Relaxed crystal structures

TiW2C3 (P-3m1), relaxed in r2SCAN:
{"group": "P-3m1", "cell": {"a": 3.057, "c": 7.608}, "sites": [["Ti", "1a", 0, 0, 0], ["W", "2d", "1/3", "2/3", 0.3294], ["C", "1b", 0, 0, 0.5], ["C", "2d", "1/3", "2/3", 0.8346]]}

ScW2C3 (Immm), relaxed in r2SCAN:
{"group": "Immm", "cell": {"a": 3.102, "b": 9.403, "c": 4.41}, "sites": [["Sc", "2a", 0, 0, 0], ["W", "4g", 0, 0.3353, 0], ["C", "2c", 0.5, 0.5, 0], ["C", "4h", 0, 0.3277, 0.5]]}

ScW2C3 (C2/m), relaxed in r2SCAN:
{"group": "C2/m", "cell": {"a": 5.385, "b": 9.34, "c": 5.435, "beta": 109.3}, "sites": [["Sc", "4g", 0, 0.1654, 0], ["W", "2b", 0, 0.5, 0], ["W", "2c", 0, 0, 0.5], ["W", "4h", 0, 0.3227, 0.5], ["C", "4i", 0.2626, 0, 0.2683], ["C", "8j", 0.2486, 0.3364, 0.2545]]}

NbW3C3 (Pm-3m), relaxed in PBEsol:
{"group": "Pm-3m", "cell": {"a": 4.306}, "sites": [["Nb", "1a", 0, 0, 0], ["W", "3c", 0, 0.5, 0.5], ["C", "3d", 0.5, 0, 0]]}

MgW2C3 (P63/mmc), relaxed in r2SCAN:
{"group": "P6_3/mmc", "cell": {"a": 3.012, "c": 16.264}, "sites": [["Mg", "2a", 0, 0, 0], ["W", "4f", "1/3", "2/3", 0.6621], ["C", "4f", "1/3", "2/3", 0.09], ["C", "2c", "1/3", "2/3", 0.25]]}

MgW2C3 (C2/m), relaxed in r2SCAN:
{"group": "C2/m", "cell": {"a": 5.314, "b": 9.219, "c": 5.398, "beta": 109.08}, "sites": [["Mg", "4g", 0, 0.1646, 0], ["W", "2b", 0, 0.5, 0], ["W", "2c", 0, 0, 0.5], ["W", "4h", 0, 0.3253, 0.5], ["C", "4i", 0.2602, 0, 0.2638], ["C", "8j", 0.2496, 0.3358, 0.2541]]}

ScW2C3 (P63/mmc), relaxed in r2SCAN:
{"group": "P6_3/mmc", "cell": {"a": 3.024, "c": 16.386}, "sites": [["Sc", "2a", 0, 0, 0], ["W", "4f", "1/3", "2/3", 0.6637], ["C", "4f", "1/3", "2/3", 0.0883], ["C", "2c", "1/3", "2/3", 0.25]]}

LuW2C3 (P63/mmc), relaxed in r2SCAN:
{"group": "P6_3/mmc", "cell": {"a": 3.066, "c": 16.67}, "sites": [["Lu", "2a", 0, 0, 0], ["W", "4f", "1/3", "2/3", 0.6655], ["C", "4f", "1/3", "2/3", 0.0925], ["C", "2c", "1/3", "2/3", 0.25]]}

ScW2C3 (P-6m2), relaxed in PBEsol:
{"group": "P-6m2", "cell": {"a": 3.008, "c": 8.148}, "sites": [["Sc", "1e", "2/3", "1/3", 0], ["W", "2h", "1/3", "2/3", 0.3265], ["C", "2g", 0, 0, 0.1783], ["C", "1b", 0, 0, 0.5]]}

ScW2C3 (P63/mmc), relaxed in PBEsol:
{"group": "P6_3/mmc", "cell": {"a": 3.018, "c": 16.104}, "sites": [["Sc", "2d", "1/3", "2/3", 0.75], ["W", "4f", "1/3", "2/3", 0.0847], ["C", "2a", 0, 0, 0], ["C", "4e", 0, 0, 0.1598]]}

ScW2C3 (P63/mmc), relaxed in PBEsol:
{"group": "P6_3/mmc", "cell": {"a": 2.984, "c": 17.022}, "sites": [["Sc", "2a", 0, 0, 0], ["W", "4e", 0, 0, 0.1671], ["C", "4f", "1/3", "2/3", 0.0908], ["C", "2c", "1/3", "2/3", 0.25]]}

NbW2C3 (P-6m2), relaxed in PBEsol:
{"group": "P-6m2", "cell": {"a": 2.964, "c": 8.217}, "sites": [["Nb", "1e", "2/3", "1/3", 0], ["W", "2h", "1/3", "2/3", 0.3292], ["C", "2g", 0, 0, 0.1722], ["C", "1b", 0, 0, 0.5]]}

ScW2C3 (R-3m), relaxed in r2SCAN:
{"group": "R-3m", "cell": {"a": 3.032, "c": 24.313}, "sites": [["Sc", "3a", 0, 0, 0], ["W", "6c", 0, 0, 0.2222], ["C", "3b", 0, 0, 0.5], ["C", "6c", 0, 0, 0.3928]]}

TiW2C3 (R-3m), relaxed in r2SCAN:
{"group": "R-3m", "cell": {"a": 2.981, "c": 23.726}, "sites": [["Ti", "3a", 0, 0, 0], ["W", "6c", 0, 0, 0.2248], ["C", "3b", 0, 0, 0.5], ["C", "6c", 0, 0, 0.3873]]}

ScW2C3 (P63/mcm), relaxed in r2SCAN:
{"group": "P6_3/mcm", "cell": {"a": 5.314, "c": 10.465}, "sites": [["Sc", "4d", "1/3", "2/3", 0], ["W", "2b", 0, 0, 0], ["W", "6g", 0.3406, 0, 0.25], ["C", "12k", 0.3223, 0, 0.6276]]}
